Relaxed point defects in La2Si2O7 (P21/c)

Each is one defect in a periodic cell, named by the atoms that it adds and removes. Nearby atoms may have rearranged, and its site needn't be the most stable one. Unless it was free, the lattice is the bulk crystal's, which may come from another functional.

One O vacancy (La16O55Si16), relaxed in r2SCAN:
87
Lattice="5.4439 -8.7944 0.0036 0 17.5889 0 0.0839 0 13.1854" pbc="T T T"
Si 1.456 -2.291 0.386
Si 1.442 6.522 0.379
O 0.09 5.696 0.766
O 0.084 14.524 0.817
O 1.472 -0.756 0.904
O 1.384 8.047 0.925
O 2.683 -3.173 1.04
O 2.68 5.67 1.056
O 3.753 2.387 1.211
La 1.408 3.43 1.171
O 3.701 11.146 1.208
La 1.382 12.191 1.18
O 0.908 1.461 2.276
O 0.888 10.237 2.34
Si 1.287 -0.102 2.381
Si 1.252 8.666 2.423
La 4.073 -2.802 3.127
La 4.076 6.056 3.082
O 0.041 16.833 3.194
O 2.634 -0.333 3.277
O 0.027 7.993 3.264
O 2.627 8.433 3.265
O 0.122 12.858 3.35
O 2.712 3.622 3.415
O 0.127 4.058 3.354
O 2.716 12.425 3.419
La 4.114 1.654 3.534
La 4.108 10.413 3.52
Si 1.483 4.294 4.233
Si 1.473 13.081 4.235
O 1.85 -2.941 4.326
O 1.872 5.855 4.302
La 1.344 -0.979 5.441
O 4.463 6.772 5.396
O 4.558 -2.401 5.548
O 0.088 1.278 5.546
La 1.326 7.753 5.481
O 0.073 10.013 5.557
O 1.327 3.67 5.728
O 1.299 12.428 5.714
O 2.687 1.326 5.789
O 2.672 10.104 5.775
Si 1.332 2.124 6.22
Si 1.309 10.883 6.213
Si 4.208 6.693 6.986
Si 4.217 -2.3 7.143
O 2.849 -1.399 7.383
O 2.845 7.469 7.432
O 4.214 5.149 7.481
O 5.444 7.56 7.642
O 5.436 -1.293 7.698
La 4.162 0.931 7.782
O 1.083 2.028 7.808
La 4.169 9.839 7.755
O 1.047 10.79 7.802
O 3.667 -5.627 8.471
Si 4.057 -4.077 8.776
O 3.689 2.93 8.871
Si 4.05 4.498 8.961
O 5.407 -4.02 9.733
La 1.396 -1.638 9.653
La 1.435 7.185 9.691
O 2.819 -3.598 9.756
O 5.409 4.743 9.834
O 2.812 5.151 9.786
O 2.911 0.291 9.936
O 2.893 9.255 9.935
O 5.469 -7.943 10.002
O 5.491 0.777 10.017
La 1.453 2.816 10.089
La 1.46 11.577 10.06
Si 4.263 0.101 10.836
O 4.576 7.368 10.815
Si 4.245 8.947 10.803
O 4.667 -1.455 10.957
La 4.108 -3.445 11.973
O 1.768 -2.364 11.974
La 4.144 5.411 12.013
O 1.846 6.482 11.983
O 2.851 3.178 12.143
O 2.847 11.903 12.103
O 4.061 0.764 12.305
O 4.102 9.513 12.321
O 5.432 -5.724 12.38
O 5.449 3.083 12.368
Si 4.083 2.305 12.805
Si 4.075 11.061 12.81
